Relaxed surfaces of GeMn2O6 (Cmmm)

Miller indices refer to the conventional cell with roughly a = 6.2 Å, b = 18.7 Å, c = 2.9 Å. A slab's termination, or an adsorbate's site, needn't be the most stable one. Unless it was free, the lattice is the bulk crystal's, which may come from another functional.

A (100) slab (16 Ge, 32 Mn and 96 O atoms), relaxed in r2SCAN with the first 42 atoms held:
144
Lattice="5.7287 0 0 0 18.6572 0 0 0 26.025" pbc="T T F"
O 2.862 18.655 5.79
O 5.726 18.655 5.79
O 2.862 6.212 5.905
O 5.726 6.212 5.905
O 2.862 12.441 5.905
O 5.726 12.44 5.905
O 1.43 1.967 6.946
O 4.294 1.967 6.946
O 1.43 16.684 6.942
O 4.294 16.684 6.942
Ge 1.43 18.654 6.879
Ge 4.294 18.654 6.879
O 1.43 4.309 6.983
O 4.294 4.309 6.983
Mn 1.43 6.21 7.011
Mn 4.294 6.21 7.011
O 1.43 8.164 6.961
O 4.294 8.164 6.961
O 1.43 10.486 6.957
O 4.294 10.486 6.957
Mn 1.429 12.44 7.01
Mn 4.294 12.44 7.01
O 1.429 14.341 6.986
O 4.294 14.341 6.986
Mn 2.862 3.131 7.202
Mn 5.726 3.131 7.201
Mn 2.862 15.519 7.201
Mn 5.726 15.519 7.201
Ge 2.862 9.325 7.267
Ge 5.726 9.325 7.267
O 2.862 18.653 8.222
O 5.726 18.653 8.222
O 2.862 6.244 8.326
O 5.726 6.244 8.326
O 2.862 12.404 8.325
O 5.726 12.404 8.325
O 2.862 3.122 8.979
O 5.726 3.122 8.979
O 2.862 15.536 8.979
O 5.726 15.537 8.979
O 2.862 9.328 9.064
O 5.726 9.328 9.065
Ge 2.862 -0.001 10.067
Ge 5.726 -0.001 10.067
Mn 2.862 6.217 10.141
Mn 5.726 6.216 10.141
Mn 2.862 12.438 10.14
Mn 5.726 12.438 10.14
O 1.429 1.216 10.162
O 4.294 1.215 10.162
Mn 1.43 3.117 10.236
Mn 4.294 3.117 10.236
O 1.43 4.999 10.204
O 4.294 4.999 10.204
O 1.429 7.44 10.227
O 4.294 7.44 10.227
O 1.43 11.215 10.229
O 4.294 11.215 10.23
O 1.43 13.656 10.199
O 4.294 13.656 10.199
Mn 1.43 15.538 10.236
Mn 4.294 15.538 10.236
O 1.43 17.439 10.165
O 4.294 17.439 10.165
Ge 1.43 9.327 10.328
Ge 4.294 9.327 10.328
O 2.862 3.108 11.405
O 5.726 3.108 11.405
O 2.862 15.545 11.405
O 5.726 15.545 11.405
O 2.862 9.327 11.492
O 5.726 9.327 11.492
O 2.862 0.001 12.038
O 5.726 0.001 12.038
O 2.862 6.219 12.123
O 5.726 6.219 12.123
O 2.862 12.441 12.123
O 5.726 12.44 12.123
Ge 1.43 0.001 13.202
Ge 4.294 0.001 13.202
O 1.43 1.888 13.3
O 4.294 1.888 13.3
O 1.43 4.329 13.326
O 4.294 4.329 13.326
Mn 1.43 6.211 13.291
Mn 4.294 6.211 13.291
Mn 1.43 12.447 13.291
Mn 4.294 12.447 13.291
O 1.43 14.329 13.328
O 4.294 14.329 13.328
O 1.43 16.77 13.301
O 4.294 16.77 13.301
Mn 2.862 3.111 13.387
Mn 5.726 3.111 13.387
O 1.429 8.112 13.364
O 4.294 8.112 13.364
O 1.43 10.545 13.363
O 4.294 10.545 13.363
Mn 2.862 15.547 13.388
Mn 5.726 15.547 13.388
Ge 2.862 9.328 13.459
Ge 5.726 9.329 13.459
O 2.862 0 14.468
O 5.726 0 14.467
O 2.862 6.21 14.548
O 5.726 6.21 14.548
O 2.862 12.447 14.548
O 5.726 12.447 14.548
O 2.862 3.082 15.202
O 5.726 3.081 15.202
O 2.862 15.577 15.204
O 5.726 15.577 15.204
O 2.862 9.328 15.302
O 5.726 9.328 15.303
Ge 2.862 0 16.265
Ge 5.726 0 16.265
Mn 2.862 6.194 16.325
Mn 5.726 6.194 16.324
Mn 2.862 12.462 16.325
Mn 5.726 12.462 16.325
Mn 1.43 3.117 16.517
Mn 4.294 3.117 16.517
O 1.43 5.016 16.541
O 4.294 5.016 16.541
O 1.43 13.64 16.542
O 4.294 13.64 16.542
Mn 1.43 15.54 16.519
Mn 4.294 15.54 16.519
O 1.43 1.161 16.571
O 4.294 1.161 16.571
O 1.429 7.358 16.582
O 4.294 7.358 16.582
Ge 1.429 9.328 16.645
Ge 4.294 9.328 16.645
O 1.429 11.298 16.583
O 4.294 11.298 16.583
O 1.429 17.496 16.576
O 4.294 17.496 16.576
O 2.862 3.114 17.623
O 5.726 3.114 17.622
O 2.862 15.54 17.625
O 5.726 15.54 17.625
O 2.862 9.328 17.734
O 5.726 9.328 17.734
